Relaxed structures from a DFT study of Si on Al's site at the threading edge (a-type) dislocation in AlN (P63mc)

They can include metastable forms and reference structures, such as a clean host or a free molecule. Learned potentials proposed many of the starting structures, and made any amorphous part.

The defect in the dipole's cell (Al339N340Si, charge -1), relaxed in r2SCAN:
680
Lattice="26.4386 0 -0.0002 1.6211 26.9622 -0.0001 0 0 9.9566" pbc="T T T"
Al 20.745 13.612 0
Al 23.689 13.556 0
Al 19.995 21.8 0.046
N 22.246 16.188 1.722
N 9 9.066 1.823
N 23.646 18.922 1.838
N 22.15 0.14 1.897
N 18.881 0.202 1.901
N 25.449 0.235 1.896
N 2.338 0.412 1.895
N 15.541 0.412 1.898
N 5.658 0.592 1.897
N 12.228 0.601 1.899
N 8.945 0.681 1.899
N 20.543 2.824 1.895
N 23.772 2.82 1.895
N 0.603 2.918 1.896
N 17.295 2.921 1.899
N 3.92 3.09 1.898
N 13.984 3.113 1.9
N 7.279 3.305 1.901
N 10.63 3.324 1.903
N 18.993 5.533 1.895
N 22.169 5.48 1.893
N 25.352 5.508 1.894
N 2.136 5.627 1.898
N 15.786 5.666 1.901
N 5.429 5.842 1.906
N 12.496 5.894 1.909
N 8.98 6.257 1.933
N 20.66 8.199 1.887
N 23.721 8.176 1.886
N 17.623 8.314 1.887
N 26.776 8.254 1.885
N 3.344 8.435 1.883
N 14.643 8.505 1.883
N 6.231 8.723 1.859
N 11.778 8.786 1.858
N 22.206 10.883 1.879
N 25.193 10.916 1.877
N 19.232 10.987 1.879
N 1.706 11.086 1.88
N 16.302 11.19 1.882
N 4.61 11.343 1.875
N 13.398 11.412 1.873
N 7.501 11.611 1.86
N 10.497 11.634 1.859
N 20.751 13.631 1.869
N 23.698 13.565 1.865
N 26.623 13.733 1.877
N 17.854 13.885 1.884
N 3.084 13.993 1.878
N 14.932 14.08 1.877
N 6.007 14.22 1.873
N 9 14.309 1.87
N 11.998 14.258 1.872
N 25.126 16.347 1.859
N 1.559 16.647 1.875
N 19.413 16.581 1.884
N 16.471 16.757 1.872
N 4.495 16.859 1.876
N 13.513 16.912 1.876
N 7.489 16.974 1.876
N 10.509 16.991 1.876
N 21.101 19.238 1.892
N 26.402 19.29 1.863
N 18.088 19.424 1.863
N 2.901 19.493 1.875
N 5.922 19.621 1.88
N 15.088 19.564 1.878
N 8.983 19.677 1.881
N 12.048 19.657 1.881
N 24.072 21.75 1.899
N 19.931 22.021 1.916
N 27.397 22.027 1.892
N 4.18 22.202 1.888
N 16.806 22.171 1.89
N 7.364 22.31 1.888
N 10.525 22.34 1.888
N 13.669 22.292 1.889
N 22.115 24.403 1.903
N 25.486 24.496 1.897
N 2.395 24.705 1.893
N 18.696 24.696 1.891
N 5.687 24.876 1.892
N 15.404 24.867 1.895
N 8.936 24.976 1.893
N 12.162 24.974 1.894
Al 22.245 17.918 2.422
Al 22.66 20.449 2.426
Al 18.382 21.216 2.437
Al 20.311 23.693 2.44
Al 22.151 1.946 2.473
Al 18.905 2.006 2.474
Al 25.421 2.032 2.474
Al 2.293 2.2 2.476
Al 15.603 2.197 2.476
Al 5.63 2.39 2.477
Al 12.277 2.4 2.477
Al 8.957 2.491 2.477
Al 20.568 4.619 2.478
Al 23.763 4.615 2.478
Al 0.547 4.708 2.479
Al 17.362 4.716 2.479
Al 3.82 4.874 2.482
Al 14.1 4.898 2.483
Al 7.171 5.087 2.505
Al 10.737 5.115 2.499
Al 19.103 7.328 2.483
Al 22.183 7.272 2.482
Al 25.273 7.301 2.483
Al 1.908 7.415 2.485
Al 16.058 7.459 2.485
Al 4.916 7.606 2.487
Al 13.078 7.656 2.487
Al 7.761 7.914 2.489
Al 10.271 7.959 2.496
Al 20.689 9.988 2.482
Al 23.709 9.962 2.482
Al 26.719 10.044 2.482
Al 17.704 10.112 2.482
Al 3.242 10.23 2.481
Al 14.77 10.308 2.48
Al 6.146 10.501 2.476
Al 11.874 10.557 2.477
Al 9.006 10.763 2.475
Al 22.206 12.656 2.486
Al 25.204 12.691 2.483
Al 19.233 12.774 2.483
Al 1.709 12.877 2.48
Al 16.328 12.998 2.479
Al 4.614 13.133 2.478
Al 13.413 13.202 2.477
Al 7.526 13.363 2.479
Al 10.49 13.385 2.479
Al 23.723 15.32 2.461
Al 20.724 15.402 2.461
Al 26.642 15.516 2.479
Al 17.878 15.704 2.475
Al 3.09 15.789 2.477
Al 14.951 15.879 2.474
Al 6.022 15.996 2.479
Al 11.996 16.035 2.478
Al 9.005 16.08 2.479
Al 25.109 18.121 2.467
Al 1.491 18.449 2.473
Al 19.538 18.445 2.451
Al 4.444 18.647 2.476
Al 16.561 18.564 2.463
Al 13.552 18.701 2.474
Al 7.467 18.757 2.476
Al 10.514 18.774 2.476
Al 25.847 21.026 2.451
Al 2.624 21.266 2.466
Al 5.802 21.404 2.471
Al 12.092 21.445 2.473
Al 15.22 21.354 2.466
Al 8.956 21.463 2.473
Al 23.822 23.561 2.452
Al 27.212 23.805 2.464
Al 17.017 23.945 2.459
Al 4.08 23.986 2.469
Al 7.333 24.098 2.472
Al 10.55 24.13 2.473
Al 13.764 24.079 2.47
Al 22.123 26.233 2.465
Al 25.433 26.303 2.467
Al 2.331 26.491 2.471
Al 18.785 26.459 2.465
Al 5.653 26.666 2.472
Al 15.472 26.653 2.472
Al 8.939 26.773 2.473
Al 12.195 26.77 2.473
N 7.726 7.835 4.344
N 10.3 7.861 4.346
N 9.009 10.733 4.332
N 23.722 15.293 4.329
N 20.724 15.364 4.333
N 22.243 17.835 4.281
N 25.111 18.087 4.33
N 18.903 2.037 4.387
N 22.155 1.974 4.386
N 25.426 2.061 4.384
N 2.296 2.232 4.385
N 15.599 2.231 4.388
N 5.635 2.421 4.391
N 12.271 2.43 4.393
N 8.957 2.516 4.392
N 20.57 4.636 4.383
N 23.765 4.633 4.382
N 0.546 4.729 4.383
N 17.366 4.734 4.385
N 3.817 4.898 4.387
N 14.104 4.921 4.39
N 7.193 5.126 4.394
N 10.724 5.146 4.397
N 19.109 7.326 4.375
N 22.184 7.274 4.376
N 25.27 7.303 4.375
N 1.896 7.411 4.372
N 16.073 7.448 4.373
N 4.887 7.585 4.365
N 13.111 7.628 4.367
N 20.687 9.977 4.371
N 23.711 9.955 4.371
N 26.725 10.032 4.37
N 17.699 10.093 4.371
N 3.249 10.211 4.369
N 14.767 10.285 4.37
N 6.151 10.474 4.358
N 11.871 10.526 4.357
N 22.206 12.643 4.369
N 19.221 12.748 4.368
N 25.213 12.673 4.366
N 1.724 12.857 4.367
N 16.316 12.971 4.369
N 4.63 13.11 4.365
N 13.4 13.177 4.365
N 7.535 13.341 4.355
N 10.484 13.363 4.354
N 26.653 15.493 4.362
N 17.867 15.669 4.366
N 3.103 15.766 4.366
N 14.937 15.853 4.366
N 6.031 15.979 4.364
N 11.985 16.017 4.364
N 9.005 16.067 4.363
N 1.489 18.424 4.363
N 19.512 18.378 4.358
N 16.548 18.537 4.363
N 4.444 18.634 4.369
N 13.543 18.688 4.369
N 7.465 18.75 4.37
N 10.509 18.767 4.37
N 22.672 20.51 4.367
N 25.841 21.029 4.379
N 18.336 21.187 4.355
N 2.619 21.27 4.38
N 5.799 21.41 4.378
N 12.088 21.447 4.377
N 15.214 21.351 4.373
N 8.953 21.469 4.377
N 23.828 23.593 4.385
N 20.336 23.79 4.373
N 27.213 23.831 4.381
N 4.081 24.008 4.381
N 17.011 23.974 4.382
N 7.334 24.116 4.381
N 10.549 24.146 4.381
N 13.76 24.096 4.382
N 22.126 26.273 4.391
N 25.439 26.336 4.385
N 2.335 26.525 4.383
N 18.783 26.508 4.384
N 5.657 26.696 4.385
N 15.466 26.686 4.387
N 8.94 26.797 4.386
N 12.191 26.794 4.386
Al 5.421 5.849 4.943
Al 12.515 5.897 4.941
Al 8.995 6.311 4.864
Al 9.004 9.007 4.944
Al 23.586 18.902 4.916
Al 24.041 21.759 4.935
Al 18.875 0.222 4.961
Al 22.145 0.158 4.96
Al 25.447 0.259 4.96
Al 2.338 0.439 4.962
Al 15.546 0.431 4.966
Al 5.661 0.615 4.962
Al 12.233 0.616 4.963
Al 8.95 0.696 4.961
Al 20.541 2.836 4.963
Al 23.772 2.835 4.962
Al 0.602 2.939 4.962
Al 17.295 2.937 4.962
Al 3.919 3.114 4.96
Al 13.989 3.13 4.962
Al 7.282 3.331 4.955
Al 10.633 3.343 4.956
Al 18.997 5.537 4.963
Al 22.168 5.485 4.964
Al 25.349 5.517 4.963
Al 2.128 5.637 4.959
Al 15.798 5.67 4.959
Al 20.659 8.192 4.968
Al 23.72 8.171 4.969
Al 26.775 8.247 4.969
Al 17.626 8.303 4.968
Al 3.34 8.421 4.968
Al 14.651 8.487 4.967
Al 6.235 8.691 4.958
Al 11.775 8.747 4.959
Al 22.203 10.869 4.972
Al 25.201 10.902 4.972
Al 19.222 10.969 4.971
Al 1.718 11.07 4.969
Al 16.293 11.171 4.967
Al 4.625 11.322 4.966
Al 13.388 11.39 4.966
Al 7.517 11.583 4.964
Al 10.49 11.606 4.964
Al 20.734 13.616 4.969
Al 23.705 13.553 4.971
Al 26.639 13.719 4.968
Al 17.837 13.869 4.963
Al 3.103 13.974 4.966
Al 14.919 14.063 4.966
Al 6.024 14.202 4.967
Al 11.989 14.241 4.966
Al 9.004 14.295 4.965
Al 22.239 16.177 4.963
Al 25.125 16.341 4.961
Al 1.569 16.633 4.965
Al 19.402 16.565 4.95
Al 16.464 16.748 4.966
Al 4.505 16.846 4.968
Al 13.508 16.901 4.967
Al 7.494 16.966 4.968
Al 10.509 16.983 4.967
Al 21.112 19.144 4.975
Al 26.364 19.272 4.967
Al 18.106 19.411 4.972
Al 2.883 19.483 4.969
Al 5.916 19.619 4.969
Al 15.101 19.557 4.966
Al 8.983 19.676 4.968
Al 12.053 19.654 4.967
Al 27.374 22.038 4.954
Al 19.817 22.122 5.004
Al 4.171 22.215 4.963
Al 16.826 22.174 4.965
Al 7.364 22.32 4.965
Al 10.532 22.347 4.965
Al 13.686 22.295 4.966
Al 22.101 24.431 4.962
Al 25.473 24.519 4.956
Al 2.387 24.729 4.961
Al 18.702 24.722 4.977
Al 5.686 24.896 4.963
Al 15.416 24.879 4.964
Al 8.94 24.991 4.963
Al 12.17 24.985 4.963
N 6.23 8.723 6.838
N 11.778 8.785 6.836
N 9 9.066 6.801
N 7.501 11.611 6.838
N 10.497 11.634 6.838
N 9 14.309 6.849
N 22.245 16.193 6.813
N 25.125 16.342 6.841
N 19.408 16.568 6.848
N 23.64 18.901 6.769
N 21.083 19.212 6.848
N 26.399 19.291 6.848
N 18.086 19.415 6.845
N 24.098 21.761 6.845
N 19.923 22.005 6.777
N 16.813 22.167 6.85
N 22.149 0.137 6.877
N 18.88 0.198 6.878
N 25.449 0.235 6.874
N 2.338 0.412 6.873
N 15.545 0.406 6.878
N 5.658 0.592 6.875
N 12.228 0.6 6.877
N 8.946 0.681 6.878
N 20.543 2.823 6.874
N 23.772 2.819 6.874
N 0.603 2.918 6.875
N 17.296 2.92 6.877
N 3.92 3.09 6.876
N 13.986 3.111 6.879
N 7.28 3.305 6.879
N 10.63 3.324 6.881
N 18.993 5.533 6.874
N 22.168 5.479 6.872
N 25.352 5.508 6.873
N 2.136 5.627 6.877
N 15.786 5.665 6.88
N 5.429 5.842 6.884
N 12.496 5.893 6.888
N 8.98 6.257 6.912
N 20.66 8.199 6.865
N 23.721 8.176 6.865
N 17.623 8.314 6.866
N 26.776 8.254 6.865
N 3.344 8.434 6.861
N 14.643 8.505 6.862
N 22.206 10.884 6.858
N 25.193 10.916 6.859
N 19.232 10.986 6.86
N 1.706 11.086 6.858
N 16.301 11.189 6.86
N 4.611 11.343 6.853
N 13.397 11.412 6.852
N 20.746 13.637 6.855
N 23.701 13.573 6.854
N 26.625 13.731 6.851
N 17.85 13.883 6.856
N 3.085 13.993 6.856
N 14.93 14.079 6.855
N 6.007 14.22 6.851
N 11.997 14.258 6.85
N 1.56 16.647 6.856
N 16.468 16.757 6.855
N 4.496 16.859 6.855
N 13.512 16.912 6.855
N 7.489 16.975 6.855
N 10.509 16.991 6.855
N 2.901 19.493 6.854
N 5.922 19.621 6.858
N 15.09 19.564 6.856
N 8.983 19.677 6.86
N 12.048 19.657 6.859
N 27.402 22.029 6.857
N 4.182 22.203 6.864
N 7.365 22.31 6.865
N 10.526 22.34 6.865
N 13.673 22.29 6.863
N 22.119 24.392 6.884
N 25.489 24.498 6.874
N 2.396 24.706 6.869
N 18.701 24.681 6.882
N 5.687 24.876 6.87
N 15.404 24.865 6.87
N 8.936 24.976 6.871
N 12.162 24.973 6.871
Al 23.712 15.331 7.444
Al 20.731 15.411 7.441
Al 22.247 17.916 7.433
Al 25.102 18.12 7.444
Al 22.789 20.445 7.434
Al 25.87 21.034 7.435
Al 18.378 21.204 7.446
Al 2.628 21.267 7.442
Al 5.804 21.404 7.448
Al 23.837 23.558 7.441
Al 27.217 23.805 7.442
Al 17.009 23.938 7.448
Al 4.081 23.986 7.447
Al 7.334 24.098 7.45
Al 13.763 24.077 7.449
Al 25.434 26.303 7.447
Al 2.331 26.492 7.449
Al 5.653 26.666 7.45
Al 22.15 1.944 7.453
Al 18.904 2.002 7.454
Al 25.421 2.032 7.453
Al 2.293 2.2 7.454
Al 15.605 2.193 7.457
Al 5.63 2.39 7.455
Al 12.277 2.398 7.456
Al 8.958 2.491 7.455
Al 20.567 4.618 7.457
Al 23.762 4.614 7.456
Al 0.547 4.708 7.458
Al 17.363 4.715 7.458
Al 3.82 4.874 7.46
Al 14.1 4.897 7.462
Al 7.171 5.087 7.483
Al 10.738 5.114 7.478
Al 19.103 7.327 7.461
Al 22.183 7.272 7.46
Al 25.273 7.301 7.461
Al 1.908 7.415 7.463
Al 16.058 7.458 7.463
Al 4.916 7.606 7.465
Al 13.078 7.655 7.465
Al 7.761 7.914 7.468
Al 10.271 7.958 7.475
Al 20.689 9.988 7.461
Al 23.708 9.963 7.461
Al 26.719 10.044 7.461
Al 17.703 10.112 7.46
Al 3.243 10.23 7.459
Al 14.77 10.308 7.458
Al 6.146 10.501 7.454
Al 11.873 10.557 7.455
Al 9.006 10.763 7.453
Al 22.205 12.66 7.455
Al 25.205 12.693 7.456
Al 19.23 12.775 7.455
Al 1.709 12.877 7.457
Al 16.327 12.997 7.455
Al 4.615 13.133 7.456
Al 13.412 13.202 7.455
Al 7.526 13.363 7.458
Al 10.49 13.385 7.458
Al 26.642 15.514 7.45
Al 17.877 15.699 7.45
Al 3.091 15.789 7.455
Al 14.949 15.878 7.454
Al 6.022 15.996 7.457
Al 11.995 16.034 7.457
Al 9.005 16.08 7.457
Al 1.491 18.448 7.454
Al 19.518 18.42 7.466
Al 4.444 18.647 7.455
Al 16.556 18.562 7.458
Al 13.552 18.702 7.454
Al 7.467 18.757 7.455
Al 10.514 18.774 7.455
Al 12.093 21.445 7.451
Al 15.224 21.355 7.451
Al 8.956 21.463 7.451
Al 20.33 23.651 7.462
Al 10.551 24.13 7.451
Al 22.121 26.226 7.45
Al 18.79 26.448 7.461
Al 15.473 26.651 7.452
Al 8.939 26.773 7.451
Al 12.195 26.769 7.451
N 4.887 7.586 9.344
N 13.112 7.627 9.345
N 7.726 7.835 9.322
N 10.3 7.861 9.324
N 20.688 9.98 9.349
N 23.711 9.959 9.349
N 26.721 10.038 9.348
N 17.702 10.097 9.349
N 3.248 10.212 9.347
N 14.767 10.284 9.348
N 6.151 10.474 9.336
N 11.871 10.526 9.335
N 9.009 10.733 9.31
N 22.205 12.647 9.34
N 25.2 12.696 9.342
N 19.23 12.764 9.343
N 1.72 12.857 9.345
N 16.317 12.966 9.348
N 4.629 13.11 9.343
N 13.4 13.176 9.343
N 7.535 13.341 9.333
N 10.484 13.363 9.333
N 26.631 15.487 9.337
N 17.886 15.649 9.345
N 3.096 15.764 9.345
N 14.942 15.85 9.345
N 6.028 15.978 9.343
N 11.987 16.016 9.343
N 9.004 16.066 9.341
N 22.211 17.817 9.324
N 25.105 18.08 9.312
N 19.48 18.323 9.334
N 1.49 18.421 9.342
N 16.536 18.533 9.348
N 4.445 18.633 9.347
N 7.465 18.75 9.348
N 13.539 18.687 9.348
N 10.508 18.766 9.348
N 22.961 20.461 9.287
N 18.229 21.211 9.326
N 18.902 2.027 9.366
N 22.154 1.969 9.365
N 25.426 2.061 9.363
N 2.297 2.234 9.364
N 15.603 2.221 9.367
N 5.635 2.422 9.369
N 12.271 2.43 9.371
N 8.957 2.517 9.37
N 20.57 4.633 9.361
N 23.764 4.632 9.36
N 0.546 4.729 9.361
N 17.366 4.732 9.364
N 3.817 4.899 9.365
N 14.105 4.918 9.369
N 7.193 5.127 9.373
N 10.724 5.146 9.376
N 19.11 7.326 9.354
N 22.184 7.276 9.354
N 25.27 7.304 9.353
N 1.895 7.413 9.351
N 16.075 7.448 9.352
N 20.798 15.408 9.361
N 23.634 15.354 9.359
N 25.919 21.048 9.359
N 2.638 21.272 9.357
N 5.803 21.41 9.356
N 12.078 21.448 9.354
N 15.181 21.357 9.354
N 8.951 21.468 9.355
N 23.854 23.58 9.369
N 20.345 23.693 9.371
N 27.226 23.837 9.36
N 4.085 24.01 9.36
N 16.992 23.978 9.362
N 7.334 24.117 9.36
N 10.547 24.147 9.36
N 13.753 24.099 9.361
N 22.124 26.255 9.37
N 25.442 26.336 9.364
N 2.338 26.528 9.361
N 18.79 26.474 9.37
N 5.658 26.697 9.363
N 15.463 26.687 9.365
N 8.94 26.798 9.364
N 12.19 26.796 9.365
Al 8.995 6.311 9.842
Al 22.143 0.149 9.936
Al 18.873 0.206 9.939
Al 25.448 0.259 9.938
Al 2.339 0.441 9.94
Al 15.553 0.413 9.942
Al 5.661 0.616 9.94
Al 12.233 0.617 9.941
Al 8.949 0.698 9.939
Al 20.54 2.832 9.941
Al 23.77 2.833 9.94
Al 0.602 2.94 9.94
Al 17.296 2.932 9.94
Al 3.92 3.115 9.939
Al 13.991 3.126 9.939
Al 7.282 3.332 9.933
Al 10.633 3.343 9.934
Al 18.997 5.536 9.941
Al 22.168 5.484 9.943
Al 25.348 5.517 9.941
Al 2.127 5.638 9.937
Al 15.799 5.669 9.937
Al 5.42 5.85 9.921
Al 12.516 5.895 9.92
Al 20.659 8.193 9.947
Al 23.72 8.173 9.947
Al 17.627 8.304 9.946
Al 26.774 8.251 9.946
Al 3.34 8.421 9.946
Al 14.651 8.486 9.946
Al 6.235 8.691 9.936
Al 11.775 8.746 9.937
Al 9.004 9.007 9.923
Al 25.197 10.911 9.949
Al 19.224 10.976 9.948
Al 1.718 11.071 9.948
Al 16.291 11.169 9.946
Al 4.625 11.322 9.944
Al 13.388 11.389 9.944
Al 7.517 11.583 9.942
Al 10.49 11.606 9.942
Al 17.835 13.863 9.948
Al 3.102 13.973 9.945
Al 14.92 14.061 9.944
Al 6.024 14.201 9.945
Al 11.989 14.241 9.945
Al 9.004 14.295 9.944
Si 22.221 16.228 9.922
Al 1.56 16.631 9.941
Al 19.392 16.587 9.948
Al 16.475 16.746 9.938
Al 4.501 16.845 9.946
Al 13.513 16.901 9.944
Al 7.493 16.965 9.946
Al 10.51 16.983 9.945
Al 23.583 18.888 9.943
Al 26.364 19.278 9.937
Al 18.117 19.431 9.924
Al 2.885 19.483 9.946
Al 21.001 19.48 9.905
Al 5.916 19.618 9.947
Al 15.098 19.562 9.943
Al 8.982 19.676 9.946
Al 12.051 19.655 9.945
Al 24.129 21.74 9.926
Al 27.409 22.046 9.942
Al 4.18 22.216 9.943
Al 16.803 22.18 9.946
Al 7.365 22.32 9.944
Al 10.527 22.348 9.944
Al 13.672 22.298 9.945
Al 22.086 24.391 9.933
Al 25.48 24.519 9.934
Al 18.732 24.643 9.941
Al 2.393 24.734 9.94
Al 5.688 24.898 9.941
Al 15.414 24.881 9.942
Al 8.94 24.992 9.942
Al 12.168 24.988 9.942
Al 22.203 10.871 9.95
Al 26.638 13.718 9.952
Al 25.128 16.356 9.951
